Relaxed structures: I4/m Ta4N5(001) on Ia-3 Sc2O3(100)

2 cells of Ta4N5(001) on 1 of Sc2O3(100), with [1-10] along [001]; the film is strained by +1.6% and +1.6% in the plane and −0.8% along its normal. The learned potential PET-MAD placed the film on the substrate, for up to three pairs of terminations. DFT then relaxed up to 6 Å on each side of the interface, with the rest of the substrate held and the rest of the film rigid, and the same atoms of each slab alone.

The interface (60 N, 96 O, 64 Sc and 48 Ta atoms), relaxed in r2SCAN+rVV10:
268
Lattice="9.8413 0 0 0 9.8413 0 0 0 46.08" pbc="T T F"
O 8.388 6.138 6.738
Sc 4.569 7.184 7.928
Sc 9.37 7.322 7.901
Sc 7.641 4.934 8.116
Sc 2.415 0.118 8.257
O 1.343 8.156 8.45
O 3.66 1.528 8.744
O 6.145 6.564 8.72
O 8.879 3.501 8.806
O 3.496 5.941 8.839
O 6.584 0.968 8.935
O 8.446 8.693 8.9
O 3.908 8.7 8.953
O 6.215 3.91 9.197
O 1.175 1.056 9.355
O 8.749 6.106 9.395
Sc 5.095 0.454 9.949
Sc 7.415 2.397 9.91
Sc 5.031 5.153 10.141
Sc 2.434 7.289 10.13
Sc 2.573 2.319 10.238
Sc 7.355 7.495 10.202
Sc 9.763 9.535 10.19
Sc 9.694 4.529 10.299
O 8.801 1.177 11.114
O 3.891 3.724 11.082
O 1.097 6.072 11.052
O 5.934 8.697 11.082
O 3.427 1.044 11.45
O 1.197 3.401 11.41
O 6.449 6.015 11.433
O 1.532 8.728 11.36
O 6.106 1.559 11.511
O 8.313 3.835 11.496
O 3.746 6.428 11.504
O 8.649 8.365 11.594
Sc 7.33 0.061 12.245
Sc 2.495 4.914 12.231
Sc 4.619 2.433 12.595
Sc 9.478 2.442 12.598
Sc 0.35 7.385 12.595
Sc 5.262 7.389 12.576
Sc 2.473 9.826 12.932
Sc 7.369 4.925 12.955
O 1.17 1.522 13.648
O 6.091 3.399 13.648
O 8.671 6.442 13.648
O 3.75 8.32 13.648
O 8.32 1.066 13.752
O 3.399 3.855 13.752
O 1.522 5.987 13.752
O 6.442 8.775 13.752
O 3.855 1.17 14.104
O 8.775 3.75 14.104
O 5.987 6.091 14.104
O 1.066 8.671 14.104
Sc 0 0.351 15.043
Sc 2.46 2.46 15.043
Sc 7.381 2.46 15.043
Sc 4.921 4.57 15.043
Sc 0 5.272 15.043
Sc 2.46 7.381 15.043
Sc 7.381 7.381 15.043
Sc 4.921 9.49 15.043
O 5.987 1.17 15.981
O 1.066 3.75 15.981
O 3.855 6.091 15.981
O 8.775 8.671 15.981
O 1.522 1.066 16.333
O 6.442 3.855 16.333
O 8.32 5.987 16.333
O 3.399 8.775 16.333
O 8.671 1.522 16.437
O 3.75 3.399 16.437
O 1.17 6.442 16.437
O 6.091 8.32 16.437
Sc 7.381 0 17.152
Sc 2.46 4.921 17.152
Sc 0.351 2.46 17.503
Sc 5.272 2.46 17.503
Sc 4.57 7.381 17.503
Sc 9.49 7.381 17.503
Sc 2.46 0 17.854
Sc 7.381 4.921 17.854
O 3.75 1.522 18.569
O 8.671 3.399 18.569
O 6.091 6.442 18.569
O 1.17 8.32 18.569
O 6.442 1.066 18.673
O 1.522 3.855 18.673
O 3.399 5.987 18.673
O 8.32 8.775 18.673
O 1.066 1.17 19.024
O 5.987 3.75 19.024
O 8.775 6.091 19.024
O 3.855 8.671 19.024
Sc 4.921 0.351 19.963
Sc 2.46 2.46 19.963
Sc 7.381 2.46 19.963
Sc 0 4.57 19.963
Sc 4.921 5.272 19.963
Sc 2.46 7.381 19.963
Sc 7.381 7.381 19.963
Sc 0 9.49 19.963
O 8.775 1.17 20.902
O 3.855 3.75 20.902
O 1.066 6.091 20.902
O 5.987 8.671 20.902
O 3.399 1.066 21.253
O 8.32 3.855 21.253
O 6.442 5.987 21.253
O 1.522 8.775 21.253
O 6.091 1.522 21.358
O 1.17 3.399 21.358
O 3.75 6.442 21.358
O 8.671 8.32 21.358
Sc 7.381 0.033 22.059
Sc 2.454 4.916 22.063
Sc 9.45 2.46 22.417
Sc 0.353 7.375 22.396
Sc 5.257 7.358 22.373
Sc 4.603 2.456 22.452
Sc 7.384 4.867 22.782
Sc 2.485 9.788 22.753
O 1.166 1.43 23.234
O 1.528 6.035 23.543
O 8.661 6.381 23.505
O 6.433 8.735 23.489
O 8.249 1.129 23.606
O 6.112 3.402 23.593
O 3.472 3.885 23.597
O 3.744 8.257 23.584
O 5.966 6.06 23.913
O 1.077 8.639 23.9
O 3.879 1.193 24.028
O 8.783 3.708 23.974
Sc 2.311 2.428 24.629
Sc 7.341 7.474 24.702
Sc 9.755 0.255 24.75
Sc 4.879 4.687 24.889
Sc 9.787 5.382 24.943
Sc 2.344 7.275 24.892
Sc 4.937 9.265 24.925
Sc 7.322 2.542 25.061
O 1.316 4.066 25.402
O 6.147 0.936 25.616
O 8.658 8.654 25.638
O 1.184 1.279 25.782
O 3.67 5.95 25.903
O 6.138 8.082 26.107
O 1.045 6.567 26.207
O 5.699 3.514 26.393
O 8.584 1.461 26.456
Sc 0.2 2.876 26.544
Sc 4.553 1.733 26.598
O 8.619 4.457 26.551
O 3.735 9.571 26.566
O 2.9 2.859 26.746
Sc 7.364 9.61 26.816
Sc 2.286 5.107 27.065
N 0.572 3.408 28.547
N 6.48 5.572 28.548
N 2.65 7.389 28.542
N 1.514 0.458 28.58
N 4.547 1.669 28.619
N 7.462 2.526 28.616
Ta 5.729 3.652 28.64
N 3.688 4.569 28.647
Ta 8.42 4.622 28.563
N 8.513 9.283 28.629
Ta 3.576 9.428 28.575
Ta 9.123 1.46 28.742
Ta 2.446 2.228 28.681
N 9.343 6.578 28.657
Ta 0.787 8.372 28.739
N 5.528 8.439 28.674
Ta 4.518 6.525 28.767
Ta 7.383 7.366 28.835
Ta 4.573 1.441 30.714
N 2.665 2.545 30.698
Ta 0.737 3.544 30.719
N 5.456 3.539 30.707
N 8.521 4.428 30.683
N 1.607 5.46 30.738
N 4.556 6.571 30.738
Ta 2.49 7.389 30.748
N 0.542 8.434 30.723
N 3.582 9.327 30.721
Ta 8.339 9.555 30.743
N 6.482 0.637 30.8
N 9.422 1.63 30.798
Ta 7.377 2.521 30.786
Ta 3.503 4.632 30.76
Ta 9.593 6.321 30.766
N 7.568 7.449 30.783
Ta 5.672 8.579 30.805
Ta 9.585 1.469 32.846
Ta 2.469 2.49 32.813
Ta 5.631 3.617 32.823
Ta 8.4 4.613 32.809
Ta 4.595 6.352 32.818
Ta 7.369 7.402 32.84
Ta 0.707 8.5 32.805
Ta 3.496 9.544 32.802
N 1.606 0.564 32.853
N 4.499 1.646 32.886
N 7.577 2.577 32.909
N 0.513 3.527 32.878
N 3.562 4.405 32.9
N 6.509 5.503 32.856
N 9.422 6.568 32.89
N 2.645 7.49 32.897
N 5.416 8.413 32.915
N 8.549 9.35 32.881
N 6.506 0.579 34.961
Ta 4.595 1.434 34.979
N 9.414 1.664 34.98
Ta 7.36 2.487 34.982
N 2.678 2.588 34.981
N 5.415 3.486 34.979
Ta 0.733 3.588 34.979
N 8.522 4.402 34.982
Ta 3.492 4.643 34.982
N 1.585 5.499 34.961
Ta 9.516 6.354 34.979
N 4.493 6.585 34.98
Ta 2.439 7.408 34.982
N 7.598 7.509 34.981
N 0.495 8.406 34.979
Ta 5.653 8.509 34.979
N 3.601 9.323 34.982
Ta 8.413 9.564 34.982
N 1.583 0.58 37.056
Ta 9.568 1.465 37.106
N 4.554 1.603 37.1
Ta 2.473 2.434 37.108
N 7.534 2.532 37.101
N 0.558 3.543 37.1
Ta 5.617 3.643 37.106
N 3.537 4.472 37.102
Ta 8.357 4.616 37.107
N 6.504 5.5 37.056
Ta 4.648 6.386 37.106
N 9.475 6.524 37.1
Ta 7.393 7.354 37.108
N 2.613 7.453 37.101
N 5.478 8.464 37.1
Ta 0.697 8.563 37.106
N 8.457 9.392 37.102
Ta 3.436 9.537 37.107
Ta 4.483 1.476 39.06
Ta 7.402 2.609 39.062
Ta 0.688 3.472 39.059
Ta 3.609 4.607 39.061
Ta 9.404 6.397 39.06
Ta 2.481 7.53 39.062
Ta 5.609 8.392 39.059
Ta 8.53 9.528 39.061
N 9.372 1.659 39.3
N 2.662 2.637 39.295
N 5.431 3.442 39.299
N 8.568 4.43 39.297
N 4.451 6.58 39.3
N 7.582 7.557 39.295
N 0.51 8.363 39.299
N 3.647 9.35 39.297
N 6.506 0.579 39.351
N 1.586 5.5 39.351

The strained slab of I4/m Ta4N5(001) alone (60 N and 48 Ta atoms), relaxed in r2SCAN+rVV10:
108
Lattice="9.8413 0 0 0 9.8413 0 0 0 24" pbc="T T F"
N 1.526 0.595 6.541
N 6.447 5.515 6.541
N 4.406 1.707 6.661
N 7.562 2.641 6.663
N 0.413 3.467 6.665
N 3.568 4.403 6.662
N 9.327 6.628 6.661
N 2.642 7.561 6.663
N 5.334 8.387 6.665
N 8.489 9.323 6.662
Ta 9.402 1.471 6.854
Ta 2.411 2.567 6.854
Ta 5.566 3.542 6.854
Ta 8.412 4.638 6.854
Ta 4.482 6.392 6.854
Ta 7.332 7.487 6.854
Ta 0.645 8.463 6.854
Ta 3.491 9.558 6.854
Ta 4.582 1.471 8.811
N 9.403 1.629 8.818
Ta 7.327 2.459 8.809
N 2.562 2.563 8.818
N 5.411 3.546 8.818
Ta 0.647 3.651 8.81
N 8.412 4.48 8.818
Ta 3.39 4.638 8.811
Ta 9.503 6.392 8.811
N 4.482 6.549 8.818
Ta 2.407 7.379 8.809
N 7.483 7.484 8.818
N 0.49 8.466 8.818
Ta 5.567 8.572 8.81
N 3.492 9.401 8.817
Ta 8.311 9.558 8.811
N 6.447 0.595 8.857
N 1.527 5.516 8.856
N 1.528 0.594 10.935
Ta 9.472 1.464 10.897
Ta 2.399 2.491 10.895
Ta 5.577 3.619 10.895
Ta 8.346 4.645 10.896
N 6.448 5.515 10.935
Ta 4.551 6.385 10.897
Ta 7.32 7.412 10.895
Ta 0.657 8.539 10.895
Ta 3.425 9.566 10.896
N 4.438 1.673 10.966
N 7.527 2.607 10.966
N 0.448 3.502 10.966
N 3.538 4.436 10.967
N 9.359 6.594 10.966
N 2.607 7.528 10.966
N 5.369 8.423 10.966
N 8.459 9.357 10.967
N 6.448 0.596 13.033
N 1.528 5.517 13.033
Ta 4.538 1.451 13.052
N 9.356 1.682 13.052
Ta 7.302 2.505 13.054
N 2.62 2.606 13.054
N 5.357 3.503 13.052
Ta 0.675 3.606 13.051
N 8.464 4.42 13.054
Ta 3.435 4.661 13.054
Ta 9.458 6.372 13.052
N 4.435 6.603 13.052
Ta 2.381 7.425 13.054
N 7.541 7.527 13.054
N 0.437 8.424 13.052
Ta 5.596 8.526 13.051
N 3.544 9.341 13.054
Ta 8.355 9.582 13.054
N 1.526 0.597 15.128
N 6.446 5.518 15.128
Ta 9.511 1.483 15.178
N 4.497 1.621 15.172
Ta 2.415 2.451 15.181
N 7.476 2.55 15.174
N 0.5 3.561 15.172
Ta 5.56 3.66 15.178
N 3.479 4.489 15.174
Ta 8.299 4.634 15.18
Ta 4.59 6.404 15.178
N 9.418 6.542 15.172
Ta 7.336 7.372 15.181
N 2.556 7.471 15.174
N 5.421 8.481 15.172
Ta 0.639 8.581 15.178
N 8.4 9.41 15.174
Ta 3.378 9.554 15.18
Ta 4.425 1.494 17.133
Ta 7.344 2.627 17.135
Ta 0.63 3.489 17.131
Ta 3.551 4.625 17.133
Ta 9.346 6.414 17.133
Ta 2.424 7.547 17.135
Ta 5.551 8.41 17.131
Ta 8.472 9.545 17.133
N 6.449 0.597 17.424
N 9.314 1.677 17.372
N 2.604 2.654 17.367
N 5.373 3.46 17.371
N 8.51 4.447 17.37
N 1.528 5.518 17.424
N 4.393 6.597 17.372
N 7.525 7.575 17.367
N 0.453 8.381 17.371
N 3.589 9.368 17.37

The interface (60 N, 96 O, 64 Sc and 48 Ta atoms), relaxed in r2SCAN+rVV10:
268
Lattice="9.8413 0 0 0 9.8413 0 0 0 48" pbc="T T F"
O 6.272 3.726 7.04
O 8.486 6.121 7.039
Sc 5.436 2.523 8.199
Sc 7.379 4.925 8.156
Sc 9.33 7.316 8.203
Sc 2.461 0.001 8.608
O 3.631 1.706 8.887
O 1.294 8.139 8.886
O 6.395 1.089 9.188
O 8.736 3.509 9.194
O 6.023 6.335 9.193
O 8.369 8.752 9.189
O 1.22 0.989 9.694
O 6.046 3.674 9.711
O 8.712 6.167 9.71
O 3.703 8.853 9.695
Sc 7.507 2.391 10.362
Sc 7.256 7.45 10.363
Sc 5.036 0.363 10.466
Sc 9.727 9.479 10.468
Sc 2.496 2.328 10.56
Sc 9.573 4.614 10.581
Sc 5.191 5.227 10.582
Sc 2.428 7.515 10.562
O 8.817 1.152 11.445
O 3.816 3.744 11.387
O 1.106 6.099 11.386
O 5.946 8.691 11.446
O 1.144 3.413 11.696
O 3.778 6.429 11.697
O 3.425 1.072 11.768
O 8.262 3.804 11.848
O 6.502 6.04 11.848
O 1.496 8.77 11.768
O 6.117 1.499 11.896
O 8.647 8.345 11.896
Sc 2.46 4.919 12.514
Sc 7.38 0 12.599
Sc 9.483 2.446 12.93
Sc 4.604 2.463 12.924
Sc 0.318 7.379 12.925
Sc 5.28 7.397 12.929
Sc 2.46 0 13.299
Sc 7.38 4.921 13.331
O 1.17 1.522 13.989
O 6.091 3.399 13.989
O 8.671 6.442 13.989
O 3.75 8.32 13.989
O 8.32 1.066 14.094
O 3.399 3.855 14.094
O 1.522 5.987 14.094
O 6.442 8.775 14.094
O 3.855 1.17 14.445
O 8.775 3.75 14.445
O 5.987 6.091 14.445
O 1.066 8.671 14.445
Sc 0 0.351 15.384
Sc 2.46 2.46 15.384
Sc 7.381 2.46 15.384
Sc 4.921 4.57 15.384
Sc 0 5.272 15.384
Sc 2.46 7.381 15.384
Sc 7.381 7.381 15.384
Sc 4.921 9.49 15.384
O 5.987 1.17 16.323
O 1.066 3.75 16.323
O 3.855 6.091 16.323
O 8.775 8.671 16.323
O 1.522 1.066 16.674
O 6.442 3.855 16.674
O 8.32 5.987 16.674
O 3.399 8.775 16.674
O 8.671 1.522 16.778
O 3.75 3.399 16.778
O 1.17 6.442 16.778
O 6.091 8.32 16.778
Sc 7.381 0 17.493
Sc 2.46 4.921 17.493
Sc 0.351 2.46 17.844
Sc 5.272 2.46 17.844
Sc 4.57 7.381 17.844
Sc 9.49 7.381 17.844
Sc 2.46 0 18.195
Sc 7.381 4.921 18.195
O 3.75 1.522 18.91
O 8.671 3.399 18.91
O 6.091 6.442 18.91
O 1.17 8.32 18.91
O 6.442 1.066 19.014
O 1.522 3.855 19.014
O 3.399 5.987 19.014
O 8.32 8.775 19.014
O 1.066 1.17 19.366
O 5.987 3.75 19.366
O 8.775 6.091 19.366
O 3.855 8.671 19.366
Sc 4.921 0.351 20.305
Sc 2.46 2.46 20.305
Sc 7.381 2.46 20.305
Sc 0 4.57 20.305
Sc 4.921 5.272 20.305
Sc 2.46 7.381 20.305
Sc 7.381 7.381 20.305
Sc 0 9.49 20.305
O 8.775 1.17 21.243
O 3.855 3.75 21.243
O 1.066 6.091 21.243
O 5.987 8.671 21.243
O 3.399 1.066 21.595
O 8.32 3.855 21.595
O 6.442 5.987 21.595
O 1.522 8.775 21.595
O 6.091 1.522 21.699
O 1.17 3.399 21.699
O 3.75 6.442 21.699
O 8.671 8.32 21.699
Sc 2.463 4.921 22.354
Sc 7.38 9.835 22.393
Sc 4.56 2.44 22.769
Sc 9.517 2.45 22.77
Sc 0.364 7.402 22.764
Sc 5.246 7.383 22.78
Sc 2.47 9.836 23.113
Sc 7.372 4.913 23.164
O 1.192 1.494 23.814
O 1.59 6.031 23.831
O 3.739 8.333 23.839
O 8.338 1.044 23.923
O 3.345 3.82 23.851
O 6.432 8.774 23.935
O 6.06 3.399 23.981
O 8.682 6.431 23.953
O 3.901 1.146 24.267
O 8.721 3.716 24.269
O 6.019 6.103 24.285
O 1.04 8.69 24.263
Sc 0.195 5.211 25.028
Sc 4.713 4.62 25.087
Sc 7.393 2.282 25.161
Sc 7.351 7.522 25.179
Sc 0.06 0.338 25.255
Sc 2.546 2.372 25.309
Sc 2.384 7.475 25.325
Sc 4.877 9.492 25.29
O 1.068 3.661 25.97
O 6.17 0.984 26.104
O 3.856 6.173 26.051
O 8.625 8.812 26.078
O 1.048 6.353 26.374
O 1.448 1.09 26.535
O 3.818 3.499 26.452
O 3.479 8.777 26.569
O 8.608 1.653 26.718
O 6.155 8.159 26.768
Sc 2.423 4.955 27.088
Sc 7.427 9.809 27.274
Sc 0.442 2.389 27.578
Sc 4.422 7.48 27.685
O 1.641 3.724 28.41
O 2.876 6.432 28.401
N 8.489 9.566 29.878
N 5.633 0.789 29.958
N 4.668 7.883 29.98
N 9.425 2.766 30.06
N 7.601 6.743 30.138
N 2.698 1.739 30.194
N 6.676 3.609 30.176
N 0.548 5.701 30.158
Ta 2.414 6.419 30.244
N 1.838 8.482 30.201
Ta 7.586 1.666 30.327
Ta 1.644 3.458 30.308
N 3.55 4.552 30.303
Ta 8.511 4.855 30.332
Ta 9.597 7.729 30.324
Ta 6.608 8.538 30.326
Ta 3.695 9.757 30.326
Ta 4.686 2.791 30.368
N 7.567 1.797 32.304
Ta 9.646 2.611 32.309
N 4.564 2.695 32.321
Ta 6.468 3.806 32.34
N 8.544 4.61 32.311
Ta 7.485 6.55 32.346
N 2.711 6.724 32.294
Ta 4.751 7.576 32.323
N 9.485 7.651 32.318
N 6.673 8.627 32.309
Ta 1.565 8.714 32.288
N 3.667 9.54 32.289
Ta 8.627 9.699 32.262
N 0.667 0.732 32.382
Ta 2.53 1.575 32.376
N 1.744 3.651 32.379
Ta 3.763 4.791 32.381
N 5.606 5.692 32.351
N 5.609 0.743 34.442
Ta 7.499 1.613 34.397
Ta 4.739 2.646 34.39
Ta 1.544 3.777 34.41
Ta 8.655 4.781 34.396
N 0.708 5.671 34.433
Ta 2.628 6.523 34.405
Ta 9.654 7.534 34.388
Ta 6.484 8.69 34.383
N 8.514 9.51 34.441
Ta 3.71 9.687 34.387
N 2.706 1.809 34.489
N 9.46 2.742 34.463
N 6.692 3.659 34.475
N 3.614 4.581 34.487
N 7.606 6.723 34.477
N 4.541 7.639 34.456
N 1.773 8.544 34.46
N 0.694 0.738 36.536
N 5.614 5.659 36.536
Ta 2.601 1.594 36.556
N 7.631 1.835 36.557
Ta 9.682 2.65 36.554
N 4.524 2.752 36.554
N 1.786 3.649 36.556
Ta 6.468 3.751 36.557
N 8.522 4.573 36.554
Ta 3.704 4.804 36.554
Ta 7.521 6.515 36.556
N 2.71 6.756 36.557
Ta 4.762 7.57 36.554
N 9.444 7.673 36.554
N 6.707 8.57 36.556
Ta 1.547 8.671 36.557
N 3.602 9.494 36.554
Ta 8.624 9.725 36.554
N 5.612 0.737 38.631
N 0.692 5.658 38.631
Ta 7.465 1.621 38.682
N 2.645 1.766 38.677
Ta 4.726 2.595 38.681
N 9.507 2.695 38.674
N 6.642 3.705 38.676
Ta 1.581 3.804 38.683
N 3.663 4.634 38.674
Ta 8.677 4.772 38.681
Ta 2.544 6.542 38.682
N 7.566 6.686 38.677
Ta 9.647 7.516 38.681
N 4.587 7.615 38.674
N 1.722 8.626 38.676
Ta 6.502 8.725 38.683
N 8.584 9.555 38.674
Ta 3.756 9.693 38.681
Ta 2.717 1.631 40.636
Ta 9.638 2.766 40.633
Ta 6.51 3.629 40.637
Ta 3.591 4.761 40.635
Ta 7.638 6.551 40.636
Ta 4.717 7.687 40.633
Ta 1.59 8.549 40.637
Ta 8.512 9.682 40.635
N 0.694 0.738 40.926
N 7.676 1.808 40.872
N 4.539 2.795 40.874
N 1.77 3.601 40.87
N 8.48 4.579 40.874
N 5.615 5.658 40.926
N 2.756 6.728 40.872
N 9.46 7.716 40.874
N 6.691 8.521 40.87
N 3.559 9.499 40.874
